Computed properties of CaPd4Sn2 (I4/mcm)

The starting structure is a guess, made by putting other elements into another crystal's structure, and relaxing or resizing it with learned potentials.

Our DFT code relaxed the cell in r2SCAN, with our DFT code's soft PAW datasets, plane waves to 500 eV, Gaussian smearing of 0.1 eV. That geometry also served for the hybrid HSE06 (our DFT code). A copy was also relaxed with PBEsol (our DFT code).

Computing times, on virtual CPUs of a shared Intel Xeon server
Method | k-points | One run
r2SCAN (our DFT code) | 5×5×5 | 1.7 min on 4 CPUs
r2SCAN (GPAW) | 5×5×5 | not given
PBEsol (our DFT code) | 5×5×5 | 60 s on 4 CPUs
r2SCAN (our DFT code, second run) | 5×5×5 | 2.5 min on 1 CPU
HSE06 (our DFT code) | 5×5×5 | 3.5 min on 8 CPUs
One run is the wall time to compute the 14-atom cell from scratch, at fixed geometry with those k-points, plus any analysis of its bands, orbitals and charges, which differs between methods.

HSE06 tends to make a metal's bands too wide and its moments too large, so a GGA is often nearer to measurement. The density of states is a broadened average over interpolated bands, and can be 20% or more from the value at the Fermi level itself.

The crystal is tetragonal (I4/mcm). Its primitive cell in POSCAR format:
CaPd4Sn2
1.0
-3.9773 3.9773 4.3305
3.9773 -3.9773 4.3305
3.9773 3.9773 -4.3305
Ca Pd Sn
2 8 4
Direct
0.75 0.75 0
0.25 0.25 0
0.3088 0.8088 0.7926
0.6912 0.1912 0.2074
0.8088 0.0162 0.5
0.1912 0.9838 0.5
0.0162 0.5162 0.2074
0.9838 0.4838 0.7926
0.5162 0.3088 0.5
0.4838 0.6912 0.5
0.3474 0.8474 0.1948
0.6526 0.1526 0.8052
0.8474 0.6526 0.5
0.1526 0.3474 0.5

At 0 K, PBEsol finds no imaginary vibration at the zone centre.

Property | Method and value
Formation energy (eV/atom) | r2SCAN gives −0.678, PBEsol gives −0.686
Volume per atom (Å³) | r2SCAN gives 19.57, PBEsol gives 19.19
Bulk modulus (GPa) | PBEsol gives 120
Density of states within 0.4 eV of E_F (states/eV per atom) | r2SCAN gives 0.38, HSE06 gives 0.32, PBEsol gives 0.40
Shear modulus (GPa) | PBEsol gives 25
Debye temperature from elasticity (K) | PBEsol gives 212

It has no band gap in r2SCAN. It has none in HSE06 either.